Relaxed structures: Ga3Zr on amorphous HfSiO4

The learned potential PET-MAD made the oxide and the electrode by melting and quenching. DFT then relaxed the atoms toward forces of 0.1 eV/Å.

A periodic stack of oxide and electrode (Ga45Hf19O76Si19Zr15), relaxed in r2SCAN:
174
Lattice="10.5 0 0 0 10.5 0 0 0 26.7239" pbc="T T T"
O 5.277 3.43 0.229
Si 3.684 3.733 0.242
O 7.271 5.039 0.233
Si 6.427 6.447 0.236
O 3.305 7.972 0.205
Si 2.926 9.549 0.3
Si 6.891 3.469 0.408
O 3.184 5.274 0.496
O 7.368 7.643 0.72
O 0.163 6.113 0.836
O 6.72 10.404 0.935
Si 10.443 10.002 0.991
Si 3.637 6.689 1.205
O 4.005 10.395 1.162
O 5.232 6.447 1.348
O 1.584 9.766 1.267
O 3.11 2.886 1.519
O 10.487 3.372 1.731
O 9.618 8.843 1.693
O 7.521 2.895 1.763
Si 5.414 0.038 1.946
O 10.385 0.837 1.928
Hf 7.728 8.81 2.262
Hf 0.378 5.105 2.52
O 2.857 6.975 2.57
Hf 9.128 2.359 2.754
O 5.378 1.308 2.894
O 5.633 9.219 2.897
Si 3.2 3.362 3.062
Hf 1.519 0.617 3.224
O 8.221 0.17 3.279
O 2.136 4.525 3.342
O 4.667 3.789 3.592
O 9.408 4.243 3.792
O 2.913 1.961 3.898
O 7.565 7.67 3.878
O 0.537 6.473 4.123
O 4.953 6.725 4.291
O 1.68 9.631 4.337
O 0.165 1.581 4.359
O 7.958 2.287 4.63
Hf 2.753 6.657 4.595
Si 7.901 0.641 4.795
Hf 4.922 1.61 4.83
Hf 5.309 8.731 4.937
O 6.419 0.168 5.223
Hf 5.21 4.894 5.179
Si 7.677 7.167 5.423
O 3.969 0.011 5.588
O 7.335 5.534 5.587
Hf 8.852 4.016 5.658
O 3.393 5.191 5.736
Si 0.025 6.739 5.662
O 3.621 8.099 5.736
O 9.038 0.213 5.864
O 9.166 7.583 5.873
Si 10.316 1.243 5.979
O 5.54 3.068 5.983
O 1.326 7.563 6.147
O 10.184 5.305 6.311
O 6.573 7.988 6.253
Hf 2.275 9.504 6.334
O 1.081 0.559 6.657
O 9.815 2.611 6.651
Ga 1.327 8.357 9.032
Ga 1.851 5.796 9.127
Ga 3.89 9.893 9.21
Ga 7.974 7.576 9.544
Ga 8.922 1.441 9.573
Ga 5.277 7.702 9.805
Ga 7.033 10.002 9.924
Ga 3.343 1.955 10.057
Ga 4.34 5.323 10.063
Ga 7.154 2.856 10.4
Zr 9.843 9.553 10.561
Ga 7.383 5.414 10.892
Ga 0.635 1.719 10.951
Zr 10.219 6.492 11.02
Ga 2.717 7.362 11.005
Ga 5.377 1.007 11.218
Zr 2.131 4.086 11.334
Ga 2.179 9.844 11.288
Ga 9.535 3.777 11.627
Ga 7.438 8.324 12.045
Zr 8.084 0.7 12.475
Zr 5.295 3.666 12.454
Zr 4.637 8.844 12.545
Ga 3.691 6.083 12.976
Ga 0.303 0.248 13.065
Zr 3.049 1.265 13.201
Ga 6.155 6.487 13.226
Ga 9.59 8.534 13.191
Ga 0.973 5.579 13.434
Ga 7.755 3.193 13.675
Zr 1.817 8.333 13.723
Zr 8.751 5.867 13.846
Ga 5.742 0.565 13.868
Zr 0.103 2.852 14.164
Ga 2.793 3.92 14.247
Zr 7.159 8.787 14.877
Ga 8.77 0.756 15.156
Ga 4.823 2.503 15.172
Ga 4.37 7.331 15.165
Ga 1.502 0.37 15.38
Zr 5.959 5.024 15.632
Ga 9.953 7.975 15.76
Zr 4.078 10.017 15.859
Ga 8.621 4.099 16.118
Zr 0.606 5.304 16.14
Ga 1.96 7.922 16.497
Zr 2.461 2.595 16.759
Ga 8.176 6.536 16.75
Ga 10.207 2.162 16.884
Ga 3.259 5.519 16.965
Ga 6.568 0.143 17.188
Ga 6.883 2.669 17.184
Ga 5.88 7.968 17.302
Ga 8.857 9.683 17.406
Ga 4.756 3.694 17.929
Ga 2.41 10.001 18.24
Ga 4.439 1.177 18.288
Ga 0.181 0.389 18.617
Ga 3.547 7.598 18.682
Ga 5.126 9.503 19.383
O 9.574 4.098 19.612
O 9.349 6.787 20.255
O 10.219 1.169 20.435
O 2.044 2.485 20.393
Si 8.776 5.245 20.43
O 7.207 5.076 20.653
Hf 0.236 3.134 20.921
O 7.89 0.329 21.405
O 4.108 3.792 21.365
Si 2.947 2.774 21.73
Si 9.38 0.791 21.79
O 6.279 2.385 21.778
Si 10.038 6.794 21.761
O 9.698 5.125 21.908
Hf 5.931 4.329 22.018
O 1.106 7.04 21.955
Si 6.688 0.948 22.319
O 9.422 2.383 22.376
O 1.652 3.597 22.501
O 5.505 10.379 22.478
O 9.182 7.73 22.74
O 3.303 1.594 22.801
O 10.068 10.338 22.847
O 4.805 5.623 23.181
O 2.138 9.492 23.2
O 6.688 7.422 23.266
O 7.243 4.252 23.567
Hf 2.125 7.464 23.604
Hf 3.94 10.354 23.689
O 7.459 1.265 23.785
O 4.133 8.047 23.872
Si 5.331 6.906 23.978
Si 8.099 7.809 23.961
Hf 8.541 3.08 24.202
Hf 1.422 3.548 24.5
Hf 0.664 10.27 24.493
O 0.568 1.773 24.578
O 1.635 5.695 24.575
O 7.884 9.232 24.699
O 0.708 8.065 24.898
O 10.04 4.254 25.011
O 8.627 6.749 25.053
O 5.243 0.168 25.198
O 5.673 6.643 25.54
Hf 7.075 0.277 25.59
O 2.995 3.226 25.617
O 2.587 10.203 25.589
Hf 10.425 6.257 25.651
O 7.566 2.474 25.972
O 10.027 10.29 26.208

A periodic stack of oxide and electrode (Ga45Hf19O76Si19Zr15), relaxed in r2SCAN:
174
Lattice="10.5 0 0 0 10.5 0 0 0 26.5993" pbc="T T T"
Si 9.855 6.845 0.034
Si 2.327 7.446 0.006
O 4.514 0.038 0.232
Hf 6.142 3.261 0.18
O 6.183 6.703 0.322
O 9.468 8.419 0.378
O 9.727 0.822 0.55
O 6.808 9.245 0.617
O 4.56 4.655 0.925
O 2.309 8.847 0.859
Si 5.969 0.101 0.952
Hf 2.801 0.502 1.265
Si 6.314 7.88 1.437
O 9.6 6.175 1.524
O 2.645 6.444 1.458
O 3.348 2.323 1.743
O 0.952 4.067 1.831
O 6.825 3.796 2.003
Hf 2.839 4.234 2.119
O 4.882 8.214 2.06
Si 9.941 0.981 2.158
O 5.942 0.492 2.483
O 1.066 0.779 2.546
O 7.468 7.604 2.494
O 9.434 2.408 2.7
Hf 9.728 4.383 2.674
Hf 9.301 8.225 2.668
Hf 2.972 7.928 2.79
O 9.201 10.17 2.756
O 3.277 10.015 3.115
O 5.615 5.763 3.428
O 0.973 8.108 3.392
Si 6.418 4.333 3.47
O 2.921 4.236 4.072
O 7.854 4.629 4.248
O 0.008 5.204 4.245
Hf 5.356 10.184 4.213
O 5.596 3.261 4.354
O 3.651 7.076 4.433
Hf 2.035 0.559 4.495
Si 5.257 6.833 4.666
O 9.334 8.138 4.656
O 5.836 8.348 4.678
Si 0.41 8.295 4.969
O 1.532 2.308 5.139
O 3.911 0.747 5.252
O 6.503 0.721 5.346
Si 2.403 3.631 5.489
O 1.012 9.713 5.463
Si 0.275 5.587 5.809
O 0.865 7.1 5.941
Hf 5.471 2.229 6.027
O 5.909 6.104 5.965
Hf 7.532 5.014 6.227
O 1.469 4.638 6.34
O 3.615 3.234 6.542
O 9.412 5.417 6.646
O 6.846 3.368 6.901
Ga 3.252 3.115 8.516
Ga 6.862 0.362 8.712
Ga 3.067 6.858 9.314
Ga 8.493 2.222 9.491
Ga 4.9 1.652 9.616
Ga 0.452 2.064 9.675
Ga 1.635 4.529 9.678
Ga 2.458 0.617 9.785
Ga 5.485 6.716 9.89
Ga 7.162 8.634 9.914
Ga 8.34 6.501 9.964
Ga 0.388 6.702 9.962
Ga 6.856 4.428 10.149
Ga 9.078 10.46 10.549
Ga 1.745 8.774 10.593
Zr 4.555 9.575 11.029
Zr 4.246 4.357 11.149
Zr 9.667 4.318 11.185
Zr 6.772 2.051 11.764
Ga 1.718 3.021 11.931
Ga 3.681 7.017 11.956
Ga 4.048 1.699 12.144
Ga 1.607 5.579 12.281
Zr 9.745 8.242 12.282
Ga 7.13 9.935 12.256
Zr 10.14 1.234 12.848
Ga 6.339 4.643 12.803
Zr 6.281 7.363 12.852
Ga 2.08 9.787 13.017
Ga 8.736 5.888 13.34
Ga 8.413 3.372 13.618
Ga 2.391 1.849 14.142
Zr 4.971 0.008 14.256
Ga 1.236 7.201 14.299
Ga 3.738 8.162 14.303
Ga 7.586 1.169 14.389
Zr 0.438 4.218 14.452
Zr 3.757 5.483 14.52
Ga 7.633 9.083 14.553
Zr 5.308 2.857 14.683
Ga 10.189 9.664 14.692
Ga 6.622 5.421 15.228
Zr 9.194 7.129 15.747
Ga 0.131 1.618 15.752
Ga 2.759 3.418 16.13
Zr 5.876 7.925 16.327
Zr 8.301 3.301 16.515
Ga 6.604 0.742 16.739
Ga 3.294 9.329 16.763
Ga 4.005 1.26 16.895
Ga 1.13 7.114 16.983
Ga 0.553 9.737 17.155
Ga 3.633 6.771 17.254
Ga 10.249 4.972 17.443
Ga 8.222 9.206 17.398
Zr 5.102 4.312 17.637
Ga 7.432 5.933 17.671
Ga 9.3 1.008 17.899
Ga 2.198 4.875 18.11
Ga 7.942 3.046 19.052
Si 3.912 1.796 19.241
O 4.817 3.228 19.547
O 2.473 1.983 19.971
O 3.652 8.778 20.317
O 4.779 0.967 20.508
O 7.456 2.802 20.899
O 2.302 6.353 21.061
O 4.97 6.636 21.147
Si 3.538 7.396 21.107
O 10.268 2.126 21.48
Hf 5.489 2.732 21.468
Hf 1.675 2.064 21.777
Hf 4.176 10.021 21.834
O 8.445 10.497 22.213
O 2.149 0.069 22.255
O 1.964 4.002 22.341
O 6.04 9.405 22.328
Hf 8.584 1.94 22.43
Si 1.705 5.576 22.38
O 7.242 5.778 22.381
O 5.071 4.49 22.517
Si 5.686 6.026 22.473
O 3.346 8.115 22.63
O 3.836 2.28 22.682
O 0.212 6.05 22.663
Si 7.553 9.37 22.945
O 6.424 1.746 23.047
O 8.376 8.007 23.124
Hf 8.899 6.108 23.434
O 8.911 3.861 23.633
O 2.757 5.877 23.662
O 5.148 6.892 23.777
O 1.32 1.817 23.912
O 4.063 10.339 23.982
Hf 3.857 3.742 24.072
Si 3.553 7.279 24.092
Hf 1.917 10.289 24.248
O 7.303 9.875 24.548
Hf 5.684 0.73 24.614
O 8.824 1.538 24.573
O 0.072 9.752 24.675
O 2.544 8.323 24.955
Si 9.021 3.086 25.07
O 4.859 2.413 25.285
O 5.439 4.767 25.266
Si 1.365 2.489 25.4
O 9.014 6.253 25.401
O 2.461 3.648 25.486
O 10.467 3.179 25.798
Hf 9.043 10.133 25.766
O 3.727 6.692 25.859
O 1.874 1.059 26.106
O 7.896 3.62 26.075
O 0.913 6.774 26.198
Si 4.971 5.781 26.433
O 6.704 1.222 26.594

A periodic stack of oxide and electrode (Ga45Hf19O76Si19Zr15), relaxed in r2SCAN:
174
Lattice="10.5 0 0 0 10.5 0 0 0 27.5045" pbc="T T T"
O 9.524 3.486 0.056
Si 9.188 8.758 0.348
O 2.127 3.127 0.489
O 8.896 10.359 0.606
Hf 7.755 4.098 0.657
O 5.788 7.568 0.658
O 1.486 0.321 0.831
O 4.588 1.73 1.007
Hf 0.34 4.316 1.192
O 2.87 7.841 1.269
O 7.441 2.051 1.573
Si 7.904 0.47 1.713
O 9.057 7.914 1.713
Hf 4.976 8.939 1.777
O 6.511 10.154 1.808
Hf 2.393 1.691 1.882
O 6.048 4.325 1.951
O 9.025 5.006 2.007
O 0.643 2.749 2.549
O 0.911 6.219 2.464
O 3.508 10.315 2.546
Si 2.277 7.109 2.603
Hf 5.611 2.393 2.735
O 8.733 0.325 3.141
O 3.631 2.76 3.237
Hf 9.358 6.66 3.196
O 3.478 6.278 3.35
Hf 5.559 5.614 3.525
O 5.278 8.029 3.54
O 1.95 8.437 3.596
O 7.385 6.39 3.74
Si 2.595 9.947 3.829
O 1.726 0.836 3.905
O 5.673 1.028 4.104
Hf 10.277 1.979 4.304
O 6.061 3.733 4.437
O 8.985 8.36 4.359
O 8.481 2.709 4.559
Si 8.788 9.96 4.566
O 9.96 5.672 5.041
O 3.506 9.719 5.127
Hf 2.942 2.607 5.166
O 9.951 0.272 5.299
Hf 3.877 7.651 5.255
Hf 6.978 7.785 5.342
O 5.391 6.297 5.416
O 7.37 9.874 5.359
O 0.946 3.052 5.483
Si 7.235 3.189 5.492
O 3.163 4.43 5.646
Hf 5.42 0.276 5.912
O 2.177 6.954 5.935
Hf 1.436 5.197 6.255
O 5.375 8.673 6.282
O 3.939 1.516 6.379
O 7.823 4.416 6.355
Si 8.966 5.561 6.387
O 6.67 2.015 6.479
O 8.163 6.937 6.639
O 10.122 5.18 7.459
Ga 6.405 1.744 8.505
Ga 2.685 3.94 8.892
Ga 0.594 6.101 8.905
Ga 3.032 6.565 8.864
Ga 6.025 9.801 9.062
Ga 4.056 8.417 10.142
Ga 4.717 3.026 10.189
Ga 7.41 2.885 10.439
Ga 4.205 0.534 10.704
Ga 0.854 4.057 10.695
Ga 1.703 10.297 10.867
Ga 10.336 1.612 11.098
Ga 10.289 6.394 11.14
Ga 6.47 8.249 11.125
Ga 3.5 5.215 11.173
Ga 6.982 0.304 11.313
Ga 6.289 5.165 11.303
Ga 1.937 7.776 11.57
Zr 9.762 9.248 11.986
Zr 2.675 2.42 12.165
Zr 9.036 4.043 12.335
Ga 8.143 6.761 12.307
Zr 5.811 2.335 12.996
Zr 4.46 7.221 13.001
Ga 8.687 1.244 13.069
Ga 1.117 0.532 13.354
Zr 1.508 5.59 13.424
Ga 4.375 10.36 13.479
Zr 7.256 9.341 13.784
Ga 3.885 4.263 14.001
Ga 0.39 2.788 14.086
Ga 6.807 4.777 14.099
Ga 9.911 7.662 14.245
Zr 2.046 8.771 14.239
Ga 9.657 4.971 14.996
Ga 6.161 6.934 15.221
Ga 6.06 0.766 15.423
Zr 3.048 1.641 15.364
Zr 8.267 2.49 15.44
Zr 9.836 10.229 15.424
Ga 3.211 6.593 15.537
Ga 5.485 3.29 15.954
Ga 1.838 4.237 16.103
Ga 8.24 8.028 16.122
Zr 4.497 9.128 16.202
Ga 0.648 1.985 16.661
Zr 0.442 6.769 16.756
Ga 1.812 9.882 16.817
Zr 7.541 5.213 17.035
Ga 9.949 4.073 17.542
Ga 4.829 1.043 17.662
Ga 5.027 5.06 17.921
Ga 9.262 1.284 18.026
Ga 6.032 7.499 17.979
Ga 6.936 2.615 18.124
Ga 2.671 5.579 18.07
Zr 7.243 10.058 18.139
Ga 2.874 8.004 18.17
Ga 10.077 9.283 18.166
Ga 8.601 7.371 18.534
O 0.574 4.92 20.493
O 7.365 9.739 20.602
O 8.837 6.848 20.816
O 8.578 4.202 20.86
O 3.038 3.571 20.962
Si 9.617 5.415 21.088
O 5.348 0.887 21.425
Si 1.817 4.506 21.493
Si 6.909 0.463 21.574
O 7.854 1.779 21.571
O 6.072 3.754 21.584
Si 7.628 3.364 21.85
Hf 4.542 2.651 21.954
Hf 7.851 8.192 22.013
O 2.399 5.909 22.073
O 9.947 5.525 22.65
O 1.217 3.657 22.774
O 6.281 7.365 22.848
O 2.301 8.457 22.804
O 7.265 10.162 23.024
O 2.565 1.479 23.285
Si 2.385 6.927 23.316
O 8.024 3.698 23.4
O 9.185 7.883 23.447
O 3.722 3.67 23.678
O 5.718 2.089 23.764
Si 2.21 2.982 23.834
Hf 2.789 10.046 23.833
Si 9.93 6.502 23.909
O 3.87 6.738 24.055
Si 5.497 6.785 24.152
O 4.661 9.762 24.177
O 6.128 5.228 24.347
O 1.038 6.674 24.274
Hf 6.139 0.368 24.598
Si 7.69 4.592 24.702
O 8.883 5.681 24.928
Hf 5.064 3.453 25.255
O 1.739 3.21 25.352
O 5.974 7.483 25.526
O 2.039 9.717 25.51
O 4.32 1.674 25.913
O 7.105 3.579 25.886
O 3.821 4.456 26.389
O 6.358 0.473 26.586
Si 2.272 4.073 26.657
O 8.037 8.277 26.807
Si 6.785 7.256 26.942
O 1.281 5.239 27.142
Si 4.865 0.798 27.189
O 7.316 5.761 27.188
O 0.164 8.529 27.273
Hf 1.985 9.232 27.415
O 4.113 9.887 27.478
